Relaxed structures: SrSnO3/PbTiO3 on AgTaO3(001)

Each layer is strained to the substrate's lattice, and an alloy is one ordered cell. In a superlattice, the layers' middles were held while the interfaces relaxed.

Bulk PbTiO3, strained in its (001) plane, started from a⁻a⁻c⁻ tilts (PbTiO3), relaxed in r2SCAN:
{"group": "C2/c", "cell": {"a": 9.636, "b": 5.554, "c": 5.554, "beta": 125.12}, "sites": [["O", "4e", 0, 0.2672, 0.75], ["O", "8f", 0.2415, 0.0104, 0.7311], ["Pb", "4e", 0, 0.2503, 0.25], ["Ti", "4c", 0.25, 0.25, 0]]}

A superlattice of the two layers (72 O, 11 Pb, 13 Sn, 13 Sr and 11 Ti atoms), relaxed in r2SCAN:
120
Lattice="5.554 0 0 0 5.554 0 0 -0.0018 48.8083" pbc="T T T"
O 0.043 5.48 1.939
Pb 2.825 0.151 1.981
O 2.696 2.662 1.975
Pb 0.018 2.977 1.967
Ti 0.012 0.109 3.904
O 4.142 1.311 3.885
O 4.171 4.092 3.87
O 1.407 1.305 4
Ti 2.788 2.875 3.951
O 1.359 4.078 3.983
Pb 2.799 0.146 5.917
O 2.866 2.715 5.904
Pb 0.019 2.94 5.915
O 5.45 5.473 5.906
O 1.387 1.39 7.796
O 1.39 4.167 7.796
Ti 0 0 7.877
Ti 2.777 2.777 7.877
O 4.164 1.387 7.959
O 4.167 4.164 7.959
O 0.113 -0.001 9.847
O 2.664 2.776 9.847
Pb 5.552 2.776 9.847
Pb 2.779 5.553 9.847
O 4.164 1.387 11.735
O 4.167 4.164 11.735
Ti 0 0 11.816
Ti 2.777 2.777 11.816
O 1.387 1.39 11.897
O 1.39 4.167 11.897
Pb 2.775 0.001 13.785
O 5.441 0.001 13.785
Pb 0.002 2.778 13.785
O 2.89 2.778 13.785
O 1.46 1.357 15.697
Ti 2.692 2.798 15.747
O 1.447 4.161 15.69
Ti 5.461 0.023 15.757
O 4.226 1.388 15.801
O 4.235 4.135 15.814
Pb 2.588 0.08 17.73
O 2.822 2.737 17.733
Pb 5.333 2.86 17.734
O 0.139 5.529 17.733
Ti 5.473 0.033 19.712
O 1.49 1.328 19.75
O 4.232 1.384 19.697
Ti 2.671 2.8 19.71
O 1.449 4.157 19.745
O 4.215 4.159 19.672
Sr 2.742 0.022 21.626
O 2.908 2.787 21.677
Pb 5.435 2.846 21.662
O 5.528 5.496 21.677
O 1.724 4.502 23.747
Sn 5.552 0.004 23.765
O 3.832 1.055 23.773
O 1.067 1.709 23.759
Sn 2.769 2.778 23.765
O 4.494 3.837 23.811
Sr 2.774 5.552 25.847
O 0.018 0.006 25.851
Sr 0.004 2.77 25.86
O 2.756 2.775 25.851
O 1.714 1.061 27.944
O 4.489 1.711 27.932
Sn 2.776 2.775 27.935
O 1.061 3.838 27.944
O 3.841 4.488 27.926
Sn 0 5.552 27.935
O 5.547 -0.001 30.02
O 2.783 2.778 30.02
Sr 5.552 2.774 30.02
Sr 2.779 5.551 30.018
Sn 0 -0.001 32.103
O 3.839 1.061 32.104
O 1.062 1.715 32.102
Sn 2.777 2.776 32.103
O 4.492 3.838 32.104
O 1.715 4.492 32.102
O 0.002 -0.001 34.191
Sr 2.777 -0.001 34.191
Sr 0 2.776 34.191
O 2.775 2.776 34.191
Sn 0 -0.001 36.279
O 1.715 1.061 36.28
O 4.492 1.714 36.278
Sn 2.777 2.776 36.279
O 1.062 3.838 36.28
O 3.839 4.491 36.278
Sr 2.777 -0.001 38.368
O 5.552 -0.001 38.368
Sr 0 2.776 38.368
O 2.779 2.776 38.368
O 1.061 1.717 40.445
Sn 2.776 2.778 40.45
O 1.716 4.494 40.445
Sn 0.001 0.002 40.452
O 3.84 1.065 40.459
O 4.49 3.842 40.459
O 0.024 0 42.536
Sr 2.771 0.007 42.537
Sr 0.005 2.786 42.536
O 2.752 2.775 42.534
Sn 5.551 0.005 44.623
O 1.713 1.065 44.649
O 4.498 1.723 44.598
Sn 2.78 2.78 44.61
O 1.064 3.846 44.648
O 3.836 4.499 44.598
Sr 2.782 -0.001 46.723
O 2.829 2.775 46.677
Sr 5.552 2.79 46.721
O 5.497 5.552 46.719
O 1.16 1.532 48.64
Ti 0.016 0.021 48.684
O 3.977 1.125 48.735
Sn 2.779 2.782 48.732
O 4.409 3.976 48.734
O 1.53 4.373 48.653
